Relaxed structures: HfRh on amorphous HfO2

The learned potential PET-MAD made the oxide and the electrode by melting and quenching. DFT then relaxed the atoms toward forces of 0.1 eV/Å.

A periodic stack of oxide and electrode (Hf76O84Rh33), relaxed in r2SCAN:
193
Lattice="10.5 0 0 0 10.5 0 0 0 26.1845" pbc="T T T"
O 10.452 9.753 0.048
O 8.718 2.648 0.207
Hf 3.987 5.542 0.262
Hf 5.331 0.032 0.392
O 7.276 9.611 0.829
Hf 6.995 6.618 0.934
O 1.226 1.96 1.045
O 0.282 7.553 1.217
O 0.691 4.455 1.55
O 5.67 5.391 1.626
O 3.459 4.082 1.719
O 3.263 6.691 1.842
O 4.776 9.211 1.797
O 1.995 9.809 1.792
O 9.226 0.59 1.887
O 5.925 1.097 2.109
Hf 0.028 9.429 2.148
O 8.722 6.249 2.166
Hf 1.981 3.077 2.603
Hf 0.195 6.045 2.579
O 6.701 7.549 2.703
Hf 6.771 9.527 2.892
Hf 3.257 8.526 2.979
Hf 4.297 5.338 3.253
O 8.866 8.762 3.281
Hf 9.166 1.692 3.633
O 1.268 7.556 3.589
Hf 4.932 1.709 3.723
O 0.329 2.905 3.742
O 2.916 1.684 3.817
O 0.108 0.024 3.919
O 5.314 3.688 3.89
O 2.531 4.679 4.13
Hf 8.195 6.886 4.13
O 4.417 7.171 4.139
O 5.184 10.19 4.173
O 7.732 0.351 4.327
O 8.133 3.215 4.288
O 9.77 5.406 4.265
O 2.482 9.444 4.742
O 6.742 5.816 5.036
O 6.993 8.472 5.123
Hf 9.159 9.617 5.341
Hf 1.41 0.879 5.385
O 9.686 7.701 5.459
O 9.914 1.594 5.62
O 5.787 1.838 5.609
Hf 6.645 3.839 5.615
Hf 10.139 3.815 5.57
Hf 1.354 7.966 5.615
Hf 6.201 10.364 5.956
Hf 5.319 7.076 6.099
O 2.982 6.907 6.206
O 1.67 2.925 6.264
Hf 2.627 4.903 6.345
O 4.722 4.882 6.312
O 0.466 9.719 6.296
O 0.64 5.486 6.484
O 4.874 9.02 6.643
O 8.491 3.911 6.678
O 7.983 10.082 6.939
Rh 1.379 10.289 8.058
Hf 2.008 2.353 8.368
Hf 5.116 4.588 8.411
Hf 3.814 9.286 8.39
Hf 0.132 5.973 8.462
Rh 7.077 6.346 8.545
Hf 7.612 8.935 8.615
Hf 8.168 3.635 8.682
Rh 2.578 4.973 9.259
Rh 4.478 6.968 9.419
Rh 1.795 7.801 9.481
Hf 10.033 0.845 9.592
Rh 7.324 1.267 9.807
Rh 0.108 3.476 9.832
Rh 9.587 8.197 9.94
Rh 4.194 2.58 9.951
Rh 5.603 9.716 10.192
Rh 2.711 0.174 10.361
Rh 8.945 5.559 10.54
Rh 6.508 4.001 10.78
Hf 6.6 7.208 10.972
Hf 1.039 6.021 11.391
Hf 1.831 2.299 11.623
Hf 4.221 4.848 11.556
Hf 3.694 8.359 11.586
Hf 0.781 9.412 11.62
Hf 8.126 9.843 11.609
Hf 8.481 2.5 11.734
Hf 5.193 1.313 11.92
Rh 9.342 7.529 12.613
Rh 10.283 4.027 12.806
Hf 7.72 5.266 12.893
Rh 10.205 0.983 13.014
Rh 5.811 9.492 13.078
Rh 2.696 0.131 13.284
Rh 2.419 4.771 13.338
Rh 5.345 6.566 13.405
Rh 1.822 7.68 13.43
Rh 6.306 2.983 13.856
Hf 7.513 0.681 14.291
Hf 10.485 6.093 14.549
Hf 7.542 7.909 14.586
Hf 1.383 2.717 14.728
Hf 3.961 8.507 14.791
Hf 4.304 1.356 14.925
Hf 0.495 9.617 14.871
Hf 8.805 3.366 15.115
Hf 4.438 4.62 15.175
Rh 7.373 5.458 15.436
Rh 9.537 1.077 15.932
Rh 6.021 9.835 16.07
Rh 1.876 5.022 16.18
Rh 5.298 7.008 16.515
Rh 2.832 10.263 16.452
Rh 9.493 7.306 16.749
Hf 1.878 7.491 16.79
Rh 3.25 2.714 16.927
Hf 6.424 1.83 17.075
Hf 8.428 9.645 17.33
Rh 5.654 4.276 17.43
Rh 0.492 9.574 17.537
Rh 8.324 3.536 17.632
Hf 0.845 1.76 17.708
Hf 10.418 4.894 17.796
Hf 7.417 6.243 17.971
Hf 4.508 8.95 17.998
Hf 3.86 5.744 18.431
O 5.819 1.414 19.061
Hf 4.373 2.771 19.412
O 8.357 10.051 19.411
O 0.407 1.58 19.767
O 0.358 5.081 19.853
O 5.498 8.978 19.878
O 3.109 4.478 20.021
O 7.517 6.743 19.956
Hf 10.396 10.126 20.002
Hf 1.392 3.326 20.237
O 4.749 6.511 20.189
Hf 6.657 0.092 20.29
O 3.017 1.908 20.731
Hf 9.308 6.055 20.765
O 1.761 9.709 20.86
O 5.414 3.806 21.044
O 10.067 8.162 21.035
Hf 6.236 7.583 21.248
O 8.586 4.3 21.379
O 7.345 1.438 21.587
Hf 4.128 5.299 21.705
O 5.074 0.277 21.896
Hf 1.482 7.96 21.891
Hf 3.126 0.295 21.977
O 7.166 9.32 22.024
O 9.862 0.188 22.098
Hf 7.04 3.35 22.06
O 2.335 6.151 22.101
O 0.84 3.182 22.228
O 8.039 6.964 22.466
O 10.417 6.015 22.603
O 3.208 8.776 22.691
O 5.09 6.829 22.793
Hf 9.038 8.795 22.97
Hf 9.98 1.931 23.119
O 3.339 4.027 23.092
Hf 6.55 0.509 23.443
Hf 1.411 4.843 23.541
O 0.588 8.595 23.515
O 5.561 2.347 23.594
O 7.103 4.614 23.641
O 8.064 2.222 23.728
O 2.622 1.042 23.772
Hf 8.856 5.739 24.038
O 9.939 3.866 24.151
Hf 4.108 8.007 24.348
O 8.281 10.156 24.268
Hf 3.759 2.661 24.522
O 5.293 9.695 24.62
O 9.13 7.637 24.762
O 0.119 1.418 24.944
O 2.835 6.41 24.916
O 2.017 3.611 25.184
O 0.334 5.753 25.208
Hf 7.012 3.382 25.26
Hf 0.681 7.743 25.444
O 2.496 8.974 25.407
O 6.684 1.267 25.61
O 5.015 3.907 25.623
O 5.34 7.015 25.803
Hf 1.803 0.349 25.932
O 7.886 5.216 25.897
Hf 8.631 0.553 26.124
O 3.707 1.187 26.14
Hf 0.141 3.405 26.071

A periodic stack of oxide and electrode (Hf76O84Rh33), relaxed in r2SCAN:
193
Lattice="10.5 0 0 0 10.5 0 0 0 26.0912" pbc="T T T"
Hf 5.366 2.753 0.048
Hf 7.912 0.247 0.091
O 0.744 0.754 0.114
O 6.827 9.1 0.086
O 9.506 8.015 0.159
O 4.644 0.907 0.427
O 7.289 2.047 0.763
Hf 2.446 7.339 0.833
O 3.834 8.894 0.774
O 1.114 5.706 0.947
O 7.261 6.963 1.469
O 4.089 6.461 1.644
Hf 5.53 8.098 1.55
O 9.221 10.363 1.58
O 4.535 3.221 1.714
O 9.845 3.114 1.766
O 2.478 0.874 1.855
Hf 0.393 1.269 2.078
O 1.337 8.405 2.142
Hf 9.826 8.325 2.223
O 9.529 6.276 2.487
O 6.072 9.831 2.48
Hf 4.428 0.736 2.613
Hf 7.84 2.891 2.679
O 6.541 4.571 2.7
Hf 4.453 4.871 2.828
Hf 0.291 4.619 2.85
O 2.392 4.447 3.064
O 6.358 1.668 3.315
Hf 7.654 6.164 3.344
O 3.708 9.4 3.41
O 5.69 7.147 3.541
O 8.274 8.615 3.631
O 0.494 10.469 3.61
O 8.86 1.478 3.723
O 0.798 2.574 3.784
Hf 7.364 0.006 4.029
O 8.713 4.33 3.954
O 0.144 7.818 4.215
Hf 1.798 9.037 4.24
O 3.888 1.775 4.259
Hf 2.52 3.22 4.785
O 4.413 4.467 4.767
O 2.799 7.222 4.817
Hf 4.671 8.243 4.938
O 0.514 4.959 4.964
O 8.153 6.569 5.247
Hf 10.376 1.123 5.312
O 5.722 10.069 5.282
Hf 9.277 8.325 5.581
O 8.693 10.299 5.611
O 1.978 1.491 5.776
O 3.153 9.521 5.869
Hf 9.146 4.874 6.026
O 0.615 9.505 6.016
Hf 4.206 0.778 6.245
Hf 1.696 6.219 6.201
O 9.442 2.748 6.253
O 5.148 6.943 6.416
O 2.573 4.384 6.556
Hf 5.159 4.688 6.704
O 10.197 6.748 6.669
O 4.967 2.603 6.911
O 7.165 4.647 6.896
Hf 1.897 9.465 7.689
Rh 1.671 1.61 7.902
Hf 9.697 2.362 8.254
Hf 4.938 7.709 8.301
Hf 2.153 3.99 8.631
Rh 2.41 6.95 8.598
Hf 10.007 7.256 8.717
Rh 4.017 10.408 8.856
Hf 5.081 2.366 9.048
Hf 7.466 4.952 8.993
Rh 10.167 4.759 9.327
Rh 4.519 5.079 9.277
Rh 9.377 10.398 9.292
Rh 7.508 7.636 9.397
Rh 7.579 1.956 9.937
Hf 6.519 10.025 10.004
Rh 1.044 8.943 10.26
Hf 1.557 1.122 10.402
Rh 3.777 8.528 10.828
Hf 1.607 6.401 10.994
Hf 5.535 6.764 11.206
Rh 4.251 0.884 11.357
Hf 9.294 3.208 11.389
Rh 6.392 4.274 11.398
Hf 8.619 6.364 11.586
Hf 3.839 3.512 11.767
Rh 1.319 3.921 11.773
Hf 9.498 10.288 11.854
Rh 7.376 8.731 12.104
Hf 6.713 1.794 12.556
Rh 0.124 7.697 12.821
Hf 2.135 9.349 12.752
Rh 1.653 1.395 12.996
Hf 5.194 9.471 13.233
Rh 8.117 4.276 13.501
Hf 3.334 6.254 13.482
Hf 0.049 5.259 13.789
Rh 6.206 6.506 13.807
Rh 4.456 1.571 13.976
Hf 9.648 2.124 14.336
Rh 7.584 0.083 14.382
Hf 8.58 8.102 14.361
Rh 0.078 10.101 14.512
Hf 2.274 3.346 14.635
Hf 5.355 4.046 14.621
Rh 3.643 8.307 14.944
Hf 2.677 0.152 15.612
Hf 1.075 7.768 15.671
Rh 2.811 5.628 15.807
Rh 7.308 2.62 15.855
Hf 7.793 5.347 16.001
Hf 6.119 8.103 16.049
Rh 0.347 4.766 16.314
Rh 0.831 1.925 16.405
Hf 5.723 0.617 16.499
Rh 3.854 2.734 16.583
Rh 5.18 5.777 16.723
Hf 9.056 10.309 16.657
Rh 8.909 7.726 16.889
Rh 1.047 9.64 17.44
Hf 9.235 2.99 17.482
Rh 4.136 9.269 17.464
Hf 5.831 3.616 18.119
Hf 2.115 4.122 18.177
Rh 9.014 5.454 18.224
Rh 6.93 9.363 18.197
Hf 6.519 6.658 18.813
Hf 3.139 0.833 19.039
O 9.52 1.603 18.966
O 4.768 2.081 19.338
O 1.92 2.489 19.412
Hf 7.829 0.799 19.762
O 7.229 2.905 19.813
O 5.227 4.652 20.014
O 2.277 5.23 20.09
O 1.129 0.067 20.168
O 4.982 7.394 20.158
Hf 8.332 4.533 20.415
O 7.79 9.257 20.44
O 3.751 10.071 20.431
O 10.34 3.946 20.531
Hf 5.52 9.334 20.503
Hf 0.367 1.918 20.612
O 7.388 6.311 20.724
O 10.108 7.237 20.853
Hf 3.938 5.969 21.067
Hf 5.348 2.845 21.153
Hf 0.789 8.911 21.231
O 6.384 0.875 21.339
O 9.083 1.169 21.456
Hf 0.673 5.616 21.497
O 2.165 7.371 21.604
Hf 8.143 7.821 21.873
O 3.773 2.022 21.95
O 9.219 5.172 22.358
O 6.296 8.745 22.388
O 9.618 9.164 22.361
O 0.996 2.14 22.542
O 4.441 4.463 22.457
O 6.919 3.095 22.603
Hf 7.749 1.263 22.931
O 4.303 6.961 22.947
O 1.741 4.814 23.022
O 1.373 9.473 23.092
Hf 2.832 3.026 23.299
O 6.87 5.966 23.52
Hf 2.619 7.904 23.643
O 0.534 6.987 23.745
Hf 8.081 4.38 23.822
O 8.208 8.087 24.039
O 8.951 2.535 24.061
Hf 5.002 5.494 24.254
Hf 5.798 8.99 24.282
O 3.901 9.406 24.273
O 6.606 0.43 24.395
Hf 0.341 1.684 24.43
Hf 10.211 8.777 24.351
O 2.511 1.382 24.501
O 9.259 0.156 24.627
O 4.066 3.665 24.876
Hf 0.827 5.36 25.044
O 0.917 3.427 25.075
O 2.825 6.36 25.083
O 9.207 5.404 25.219
O 6.512 4.341 25.362
O 5.657 7.17 25.419
O 1.631 8.715 25.489
Hf 7.837 6.885 25.624
Hf 2.764 0.048 25.972

A periodic stack of oxide and electrode (Hf76O84Rh33), relaxed in r2SCAN:
193
Lattice="10.5 0 0 0 10.5 0 0 0 25.734" pbc="T T T"
O 1.33 7.625 0
Hf 3.412 7.165 0.188
Hf 3.691 10.395 0.361
O 5.807 0.527 0.46
O 1.739 0.785 0.662
O 9.812 5.273 0.744
Hf 6.747 9.218 0.666
O 7.197 5.266 0.99
O 7.666 2.46 1.062
Hf 1.077 4.292 1.19
O 7.915 7.674 1.379
O 4.621 2.788 1.537
O 4.642 6.289 1.629
O 2.939 8.791 1.555
O 10.248 2.852 1.737
O 2.066 6.053 1.704
Hf 0.33 0.976 2.068
Hf 8.496 4.05 2.102
Hf 0.968 7.848 2.082
O 10.323 9.503 2.05
O 5.607 8.627 2.203
Hf 6.359 1.409 2.325
O 4.178 0.413 2.46
Hf 6.441 6.727 2.475
O 7.576 10.32 2.54
O 2.16 3.911 2.981
O 1.786 1.214 3.32
Hf 3.458 5.717 3.29
Hf 3.604 2.31 3.362
O 9.934 7.313 3.363
O 7.679 2.657 3.531
O 7.357 5.189 3.513
Hf 3.996 9.102 3.499
O 10.014 4.615 3.613
O 2.28 7.822 3.692
O 4.684 4.246 3.828
Hf 8.998 9.209 3.777
O 9.838 0.748 3.892
O 4.883 7.038 4.027
O 5.422 1.837 4.165
O 7.591 7.694 4.418
O 5.526 9.466 4.839
Hf 1.122 4.183 4.929
Hf 8.82 5.96 4.853
Hf 6.32 3.831 5.04
O 2.435 5.709 5.023
O 0.282 9.122 5.022
O 2.959 10.098 5.059
Hf 8.782 2.032 5.18
O 2.733 2.663 5.207
Hf 1.186 0.456 5.258
O 8.44 4.083 5.596
O 8.312 10.363 5.649
O 0.19 2.411 5.663
Hf 1.551 7.572 5.712
O 0.119 6.042 5.812
Hf 5.764 7.584 5.838
Hf 6.274 0.263 6.122
O 6.54 5.716 6.054
O 6.978 2.161 6.154
O 3.601 7.925 6.163
O 5.02 3.819 6.717
O 4.535 1.009 6.862
O 1.566 3.988 6.99
Hf 3.417 2.676 7.119
Hf 3.596 9.729 7.259
Rh 9.819 6.679 7.839
Hf 9.042 10.069 7.775
Hf 0.209 2.457 7.861
Rh 1.346 0.183 8.014
Rh 8.075 2.063 7.996
Rh 3.672 6.87 7.953
Hf 5.745 5.176 8.063
Rh 6.321 8.805 8.11
Hf 1.624 5.317 8.53
Hf 8.834 4.577 9.177
Hf 0.884 8.322 9.233
Rh 2.329 2.453 9.476
Hf 6.378 0.321 9.709
Hf 8.131 7.605 9.787
Rh 6.668 3.53 10.044
Rh 3.875 4.963 9.967
Hf 4.444 8.143 10.026
Rh 3.578 0.131 10.138
Rh 9.207 2.211 10.343
Rh 8.903 9.97 10.454
Rh 10.36 6.15 10.59
Hf 0.836 0.478 10.731
Hf 4.476 2.57 10.934
Hf 0.869 3.646 11.158
Hf 2.424 6.411 11.573
Rh 6.528 8.777 11.618
Hf 5.861 5.651 11.713
Rh 2.201 8.872 11.914
Hf 8.431 3.786 12.396
Hf 10.068 8.394 12.406
Rh 2.49 1.987 12.527
Rh 8.338 6.365 12.489
Hf 4.405 10.137 12.732
Rh 9.851 1.357 12.894
Hf 7.425 0.539 12.986
Rh 5.905 3.148 13.017
Rh 4.441 7.312 13.13
Rh 0.474 5.769 13.203
Hf 3.575 4.418 13.7
Hf 1.329 0.056 13.877
Hf 6.985 8.021 14.098
Hf 0.462 3.486 14.264
Hf 2.084 7.484 14.711
Rh 9.367 9.438 14.707
Rh 8.112 2.474 14.793
Hf 6.729 4.796 15.019
Hf 5.26 1.754 15.176
Rh 2.743 2.536 15.26
Rh 5.398 9.531 15.431
Hf 9.618 6.671 15.477
Rh 4.612 6.523 15.66
Rh 2.817 10.303 15.828
Rh 10.447 1.428 15.852
Hf 7.685 0.111 16.304
Rh 1.083 4.375 16.565
Hf 0.561 9.533 16.911
Hf 9.147 3.602 16.987
Hf 4.041 4.279 16.986
Rh 6.449 3.075 17.158
Rh 1.116 7.023 17.232
Hf 6.63 7.187 17.215
Hf 3.614 8.411 17.361
Rh 8.813 8.433 17.545
Rh 4.335 1.224 17.552
Hf 1.816 1.771 17.675
Rh 6.077 9.644 18.232
O 0.997 10.4 18.822
O 9.317 4.143 18.961
O 3.789 4.427 19.013
O 6.548 6.458 19.151
Hf 0.763 4.496 19.408
O 1.141 6.429 19.375
O 3.39 8.048 19.373
O 6.981 2.565 19.507
O 1.482 2.545 19.591
Hf 4.934 2.737 19.677
O 9.328 8.55 19.697
Hf 7.577 4.656 19.882
Hf 4.429 6.222 19.918
Hf 0.849 8.298 19.949
Hf 7.445 8.141 20.271
O 6.622 10.201 20.325
Hf 4.303 9.626 20.445
O 3.731 1.204 20.59
Hf 1.117 0.935 20.743
O 5.654 4.628 20.763
O 9.666 1.03 20.939
O 8.336 6.238 20.982
O 2.096 9.605 21.048
Hf 7.695 1.415 21.112
O 5.256 7.832 21.114
O 0.206 4.557 21.31
O 3.13 5.836 21.282
O 7.931 3.544 21.664
O 5.749 2.206 21.808
O 0.319 7.642 21.85
O 7.413 8.538 22.291
Hf 9.828 5.877 22.42
O 4.677 9.975 22.533
Hf 4.071 1.444 22.642
O 1.932 1.568 22.579
Hf 6.34 4.203 22.794
O 7.8 0.733 23.082
O 4.045 3.591 23.173
Hf 3.047 5.435 23.175
O 5.48 6.036 23.171
Hf 5.483 8.044 23.225
O 1.142 5.852 23.567
O 0.054 9.966 23.572
O 8.203 5.247 23.748
O 3.275 7.439 23.723
Hf 8.62 9.324 23.682
Hf 1.22 8.171 23.776
O 9.636 7.547 24.195
Hf 1.188 1.022 24.396
O 6.28 3.065 24.494
O 2.367 9.785 24.5
O 3.734 1.446 24.695
O 7.099 8.032 24.676
O 9.895 1.935 24.765
Hf 7.95 1.72 24.909
O 3.761 5.302 25.178
Hf 4.258 3.337 25.386
Hf 8.378 6.337 25.434
O 4.802 8.697 25.36
O 8.29 10.279 25.454
O 2.113 3.355 25.591

A periodic stack of oxide and electrode (Hf76O84Rh33), relaxed in r2SCAN:
193
Lattice="10.5 0 0 0 10.5 0 0 0 25.6245" pbc="T T T"
Hf 1.53 10.395 0.02
O 9.968 0.556 0.247
Hf 3.326 7.645 0.239
O 5.453 1.04 0.426
Hf 3.629 2.453 0.503
Hf 7.81 7.453 0.79
O 1.671 1.727 0.898
Hf 7.168 2.555 1.025
O 4.51 6.228 1.036
O 9.228 3.228 1.06
O 9.458 6.221 1.142
O 3.178 9.476 1.194
O 1.658 6.835 1.261
O 5.397 3.46 1.37
O 7.003 5.544 1.437
O 7.766 0.679 1.487
O 3.033 3.982 1.994
O 6.151 8.111 1.977
Hf 5.933 10.11 1.953
O 0.873 10.029 2.071
O 3.952 1.433 2.319
O 8.688 8.684 2.288
Hf 9.482 0.015 2.514
Hf 8.939 4.789 2.543
Hf 2.105 5.633 2.809
O 7.567 3.264 2.919
O 0.442 4.375 2.897
Hf 5.713 6.264 2.966
Hf 2.582 0.086 3.05
O 7.831 6.308 3.539
O 3.729 6.787 3.466
Hf 3.945 3.066 3.589
O 4.556 9.877 3.583
O 7.106 10.2 3.673
O 9.9 1.476 4.04
O 2.186 1.817 4.104
O 5.423 4.556 4.057
Hf 7.925 8.23 4.249
O 5.483 1.995 4.442
O 9.781 9.445 4.377
Hf 0.62 3.145 4.55
O 1.236 6.549 4.462
O 2.124 9.194 4.534
O 2.625 4.334 4.556
O 5.944 7.702 4.615
O 9.173 4.131 4.729
Hf 3.993 8.293 4.837
Hf 7.003 3.452 4.866
Hf 5.947 0.275 5.345
Hf 0.528 8.15 5.424
O 9.107 7.289 5.731
Hf 9.317 0.548 5.813
O 7.545 1.661 5.881
O 7.712 9.563 6
O 4.304 9.898 6.185
O 0.804 4.185 6.302
O 7.358 4.84 6.296
Hf 2.423 5.558 6.268
O 3.572 7.252 6.479
Hf 9.384 5.335 6.576
O 10.395 9.491 6.939
O 0.806 6.726 6.99
Rh 4.51 2.635 7.676
Hf 8.44 8.703 7.807
Hf 6.936 1.593 8.016
Rh 9.599 1.995 8.046
Hf 4.011 0.148 8.088
Hf 6.33 4.779 8.066
Hf 1.49 3.169 8.19
Hf 4.501 7.469 8.401
Rh 3.489 5.014 8.605
Hf 0.568 10.393 8.728
Rh 8.251 6.536 9.027
Rh 6.18 9.683 8.96
Rh 9.789 4.407 9.094
Hf 0.761 6.537 9.095
Rh 8.692 0.2 9.868
Rh 7.438 3.249 9.895
Rh 2.396 8.53 9.907
Rh 2.446 1.382 10.049
Hf 4.467 3.205 10.313
Rh 5.829 5.905 10.439
Rh 10.059 8.458 10.53
Rh 1.641 4.315 10.771
Hf 7.367 8.237 10.821
Hf 10.224 2.29 10.852
Hf 3.377 6.22 11.048
Hf 6.648 1.042 11.164
Hf 4.484 9.275 11.213
Hf 8.248 5.241 11.574
Hf 1.497 10.249 11.903
Rh 4.422 1.258 12.388
Hf 0.612 6.981 12.398
Rh 8.286 2.634 12.6
Rh 5.814 4.107 12.693
Hf 8.951 10.186 12.825
Hf 2.411 2.732 12.872
Rh 2.952 8.112 12.962
Rh 10.307 4.394 13.088
Hf 5.736 6.773 13.203
Rh 8.569 7.37 13.18
Rh 6.485 9.511 13.282
Rh 0.146 1.576 13.432
Rh 2.583 5.323 13.459
Hf 6.474 1.829 14.195
Rh 0.539 9.264 14.231
Hf 4.088 9.947 14.438
Hf 7.984 5.033 14.824
Rh 0.067 6.518 15.006
Hf 4.662 4.346 15.078
Rh 9.154 2.765 15.249
Rh 3.714 1.97 15.355
Hf 1.162 4.14 15.366
Hf 2.814 7.069 15.493
Hf 7.697 8.173 15.492
Hf 1.326 1.016 15.726
Rh 5.681 6.503 16.153
Rh 6.207 10.457 16.195
Hf 8.808 0.558 16.362
Rh 6.386 2.697 16.53
Hf 0.203 8.548 16.699
Rh 2.84 9.639 16.656
Rh 8.739 6.21 17.108
Hf 5.057 8.588 17.429
Rh 1.041 5.564 17.483
Hf 9.638 3.651 17.706
Rh 1.855 2.705 17.806
Hf 6.704 4.788 17.923
Hf 4.157 1.285 17.964
O 9.205 1.434 18.222
O 0.525 9.103 18.66
Hf 0.504 0.568 19.035
O 5.732 2.326 19.213
O 8.14 3.708 19.259
O 4.742 8.324 19.433
Hf 7.639 1.604 19.55
O 2.202 6.259 19.49
Hf 0.366 7.297 19.622
O 6.162 5.598 19.768
Hf 4.224 6.316 19.861
O 3.919 0.704 20.016
Hf 1.593 4.268 20.079
O 3.705 4.307 20.149
O 8.892 7.768 20.087
O 9.314 0.191 20.34
O 6.688 10.294 20.269
Hf 8.091 5.858 20.498
O 10.205 5.557 20.587
Hf 4.607 2.631 20.919
O 1.217 0.743 21.028
Hf 4.764 9.666 20.989
O 1.087 8.184 21.179
Hf 8.045 9.188 21.277
O 0.327 3.21 21.435
O 8.119 2.003 21.478
O 4.153 7.184 21.712
O 7.215 7.242 21.763
Hf 10.042 1.336 22.041
O 5.846 3.541 22.051
O 1.899 5.332 22.109
O 2.958 2.832 22.162
O 8.316 4.779 22.272
O 3.124 9.453 22.268
O 4.769 0.951 22.41
Hf 2.588 0.863 22.598
O 6.181 9.318 22.602
Hf 10.3 4.836 22.666
Hf 2.081 7.572 22.691
O 9.046 10.033 22.849
Hf 7.423 3.027 23.093
O 0.113 6.827 23.219
Hf 5.781 7.315 23.203
Hf 3.147 4.461 23.531
O 9.518 2.684 23.633
O 0.9 0.925 23.746
O 4.834 5.634 23.704
O 7.165 1.145 24.092
Hf 5.331 0.022 24.237
O 2.476 6.288 24.46
O 4.557 8.491 24.459
O 3.311 0.676 24.635
O 4.57 3.417 24.626
O 10.487 4.798 24.731
O 6.89 6.666 24.747
O 1.618 8.569 24.672
O 2.088 3.435 24.847
Hf 8.521 10.185 24.786
O 7.234 3.738 24.985
O 9.295 8.308 25.22
Hf 0.179 2.797 25.342
Hf 0.284 6.772 25.254
Hf 5.704 5.002 25.479
O 6.828 9.367 25.501
